Relaxed structures from a DFT study of Ti on Ge's site at the extrinsic stacking fault on (111) in Ge (Fd-3m)

They can include metastable forms, forms that only their symmetry keeps from distorting, and reference structures, such as a clean host or a free molecule. Many lattices were held, and may come from another functional. Learned potentials proposed many of the starting structures, and made any amorphous part.

A periodic cell with the fault and a point defect at one site (167 Ge and 1 Ti atoms), relaxed in r2SCAN:
168
Lattice="12.0491 -6.9566 0 0 13.9131 0 0 0 22.9983" pbc="T T T"
Ge 6.025 -3.478 2.439
Ge 10.042 -3.48 2.437
Ge 4.016 -0.001 2.44
Ge 8.034 -0.001 2.442
Ge 2.009 3.478 2.439
Ge 6.026 3.477 2.439
Ge 10.043 3.48 2.439
Ge 0.002 6.956 2.439
Ge 4.019 6.957 2.441
Ge 8.035 6.957 2.438
Ge 2.009 10.436 2.439
Ge 0.001 0.001 2.493
Ge 8.034 -4.637 3.257
Ge 2.016 -1.163 3.282
Ge 6.025 -1.159 3.259
Ge 10.045 -1.161 3.257
Ge 0.002 2.328 3.281
Ge 4.018 2.318 3.257
Ge 8.036 2.32 3.257
Ge 2.01 5.797 3.258
Ge 6.028 5.797 3.257
Ge 10.035 5.793 3.282
Ge 0.002 9.276 3.257
Ge 4.017 9.277 3.258
Ge 8.032 -4.637 5.715
Ge 2.017 -1.165 5.735
Ge 6.025 -1.16 5.718
Ge 10.04 -1.158 5.717
Ge -0.001 2.331 5.734
Ge 4.016 2.318 5.716
Ge 8.031 2.318 5.717
Ge 2.008 5.798 5.717
Ge 6.023 5.797 5.716
Ge 10.03 5.792 5.735
Ge 0 9.275 5.716
Ge 4.017 9.275 5.717
Ge 10.039 -5.796 6.541
Ge 8.034 -2.318 6.539
Ge 2.009 1.161 6.541
Ge 6.024 1.159 6.539
Ge 10.041 1.161 6.538
Ge 0 4.649 6.549
Ge 4.016 4.638 6.538
Ge 8.024 4.633 6.549
Ge 2.009 8.117 6.538
Ge 6.026 8.116 6.538
Ge 0 11.593 6.541
Ge 4.025 -2.324 6.55
Ge 10.04 -5.796 9.021
Ge 4.019 -2.321 9.027
Ge 8.032 -2.319 9.019
Ge 2.008 1.16 9.021
Ge 6.025 1.16 9.019
Ge 10.041 1.159 9.018
Ge 0 4.642 9.026
Ge 4.016 4.638 9.018
Ge 8.029 4.636 9.026
Ge 2.008 8.116 9.018
Ge 6.024 8.116 9.018
Ge 0 11.593 9.021
Ge 8.031 -4.638 9.842
Ge 12.048 -4.637 9.841
Ge 2.007 -1.16 9.841
Ge 6.026 -1.158 9.843
Ge 10.037 -1.159 9.842
Ge 4.016 2.319 9.841
Ge 8.032 2.316 9.842
Ge 2.01 5.798 9.842
Ge 6.021 5.798 9.842
Ge 10.039 5.797 9.841
Ge -0.001 9.274 9.841
Ge 4.015 9.272 9.842
Ge 8.032 -4.636 12.295
Ge 2.008 -1.158 12.294
Ge 6.026 -1.157 12.295
Ge 10.041 -1.159 12.294
Ge 0.001 2.319 12.294
Ge 4.019 2.32 12.294
Ge 8.035 2.318 12.295
Ge 2.011 5.797 12.294
Ge 6.025 5.799 12.294
Ge 10.042 5.798 12.294
Ge 0.001 9.274 12.294
Ge 4.016 9.275 12.294
Ge 6.022 -3.476 13.113
Ge 10.041 -3.479 13.116
Ge 0 0 13.117
Ge 4.016 0 13.115
Ge 8.033 0 13.118
Ge 2.008 3.478 13.115
Ge 6.028 3.48 13.112
Ge 10.042 3.478 13.115
Ge 0.001 6.953 13.112
Ge 4.017 6.957 13.118
Ge 8.033 6.957 13.115
Ge 2.008 10.435 13.115
Ge 6.018 -3.475 15.59
Ge 10.041 -3.479 15.595
Ge -0.001 0 15.597
Ge 4.017 0 15.594
Ge 8.033 -0.001 15.597
Ge 2.009 3.478 15.594
Ge 6.032 3.481 15.589
Ge 10.042 3.478 15.594
Ge 0.001 6.949 15.589
Ge 4.017 6.956 15.597
Ge 8.033 6.957 15.595
Ge 2.008 10.435 15.594
Ge 8.027 -4.633 16.406
Ge 2.009 -1.159 16.419
Ge 6.025 -1.158 16.418
Ge 10.042 -1.16 16.418
Ge 0.001 2.32 16.42
Ge 4.024 2.323 16.406
Ge 8.036 2.319 16.418
Ge 2.01 5.796 16.418
Ge 6.026 5.798 16.417
Ge 10.041 5.797 16.42
Ge 0.001 9.268 16.406
Ge 4.016 9.276 16.418
Ge 8.019 -4.63 18.859
Ge 2.007 -1.16 18.877
Ge 6.023 -1.161 18.877
Ge 10.042 -1.161 18.876
Ge -0.001 2.318 18.878
Ge 4.031 2.325 18.859
Ge 8.035 2.319 18.876
Ge 2.009 5.795 18.876
Ge 6.027 5.797 18.876
Ge 10.04 5.798 18.879
Ge 0.001 9.258 18.859
Ge 4.017 9.276 18.877
Ge 10.023 -5.787 19.679
Ge 4.016 -2.318 19.697
Ge 8.033 -2.317 19.695
Ge 2.027 1.17 19.676
Ge 6.028 1.159 19.694
Ge 10.042 1.157 19.695
Ge 0.002 4.637 19.697
Ge 4.02 4.638 19.694
Ge 8.034 4.637 19.697
Ge 2.011 8.114 19.694
Ge 6.024 8.115 19.695
Ge 0 11.574 19.676
Ge 9.994 -5.77 22.134
Ge 2.063 1.189 22.132
Ge 0.001 11.532 22.132
Ge 4.016 -2.318 22.157
Ge 8.022 -2.307 22.154
Ge 10.04 1.142 22.154
Ge 6.042 1.164 22.154
Ge 0.001 4.634 22.157
Ge 4.031 4.648 22.154
Ge 8.035 4.638 22.156
Ge 2.014 8.099 22.154
Ge 6.01 8.121 22.155
Ge 6.023 -3.477 22.978
Ge 10.026 -3.462 22.973
Ti 0.005 -0.003 22.968
Ge 4.041 0.004 22.975
Ge 8.034 0 22.982
Ge 2.026 3.496 22.975
Ge 6.029 3.479 22.978
Ge 10.034 3.455 22.975
Ge 0.002 6.952 22.978
Ge 4.017 6.956 22.981
Ge 8.012 6.961 22.974
Ge 2.018 10.411 22.974
